Relaxed surfaces of MoPt2Si3 (Pmc21)

Miller indices refer to the conventional cell with roughly a = 3.5 Å, b = 9.2 Å, c = 5.5 Å. A slab's termination, or an adsorbate's site, needn't be the most stable one. Unless it was free, the lattice is the bulk crystal's, which may come from another functional.

A (010) slab (2 Mo, 4 Pt and 6 Si atoms), relaxed in RPBE:
12
Lattice="3.5224 0 0 0 5.5575 0 0 0 24.4379" pbc="T T F"
Pt 1.761 5.53 7.555
Si 0 4.66 8.78
Si 1.761 1.11 9.632
Pt 0 2.755 10.188
Mo 0 5.546 11.222
Si 1.761 3.738 11.631
Si 1.761 0.959 12.807
Mo 0 2.767 13.216
Pt 0 5.534 14.25
Si 1.761 3.889 14.806
Si 0 1.882 15.658
Pt 1.761 2.751 16.883

A (010) slab with CO added as an adsorbate (1 C, 4 Mo, 1 O, 8 Pt and 12 Si atoms), relaxed in RPBE with the first 12 atoms held:
26
Lattice="3.5224 5.5575 0 -3.5224 5.5575 0 0 0 24.4379" pbc="T T F"
Pt -1.761 5.53 6.305
Pt 1.761 5.53 6.305
Si 0 4.66 7.53
Si 0 10.218 7.53
Si -1.761 6.668 8.382
Si 1.761 6.668 8.382
Pt 0 2.755 8.938
Pt 0 8.313 8.938
Mo 0 5.546 9.972
Mo 0 11.103 9.972
Si -1.761 3.738 10.381
Si 1.761 3.738 10.381
Si -1.761 6.502 11.55
Si 1.761 6.467 11.615
Mo 0.004 2.741 11.947
Mo -0.004 8.299 11.947
Pt -3.479 5.509 13.015
Pt -0.043 5.509 13.015
Si 1.761 3.869 13.53
Si -1.761 3.74 13.66
Si -0.002 1.909 14.39
Si 0.002 7.466 14.39
Pt -1.761 8.314 15.619
Pt 1.761 8.128 15.844
C 1.763 7.286 17.61
O 1.764 6.709 18.613

A (010) slab with CO added as an adsorbate (1 C, 4 Mo, 1 O, 8 Pt and 12 Si atoms), relaxed in RPBE with the first 12 atoms held:
26
Lattice="3.5224 5.5575 0 -3.5224 5.5575 0 0 0 24.4379" pbc="T T F"
Pt -1.761 5.53 6.305
Pt 1.761 5.53 6.305
Si 0 4.66 7.53
Si 0 10.218 7.53
Si -1.761 6.668 8.382
Si 1.761 6.668 8.382
Pt 0 2.755 8.938
Pt 0 8.313 8.938
Mo 0 5.546 9.972
Mo 0 11.103 9.972
Si -1.761 3.738 10.381
Si 1.761 3.738 10.381
Si -1.762 6.504 11.575
Si 1.762 6.516 11.567
Mo 0.004 2.768 11.951
Mo -0.005 8.325 11.95
Pt 0.004 5.531 12.996
Pt -0.005 11.092 13
Si 1.762 3.833 13.587
Si -1.763 3.854 13.552
Si 0.083 1.904 14.422
Si -0.09 7.454 14.416
Pt 1.752 8.255 15.598
Pt 1.766 2.85 15.832
C 1.731 4.02 17.413
O 1.717 4.799 18.269
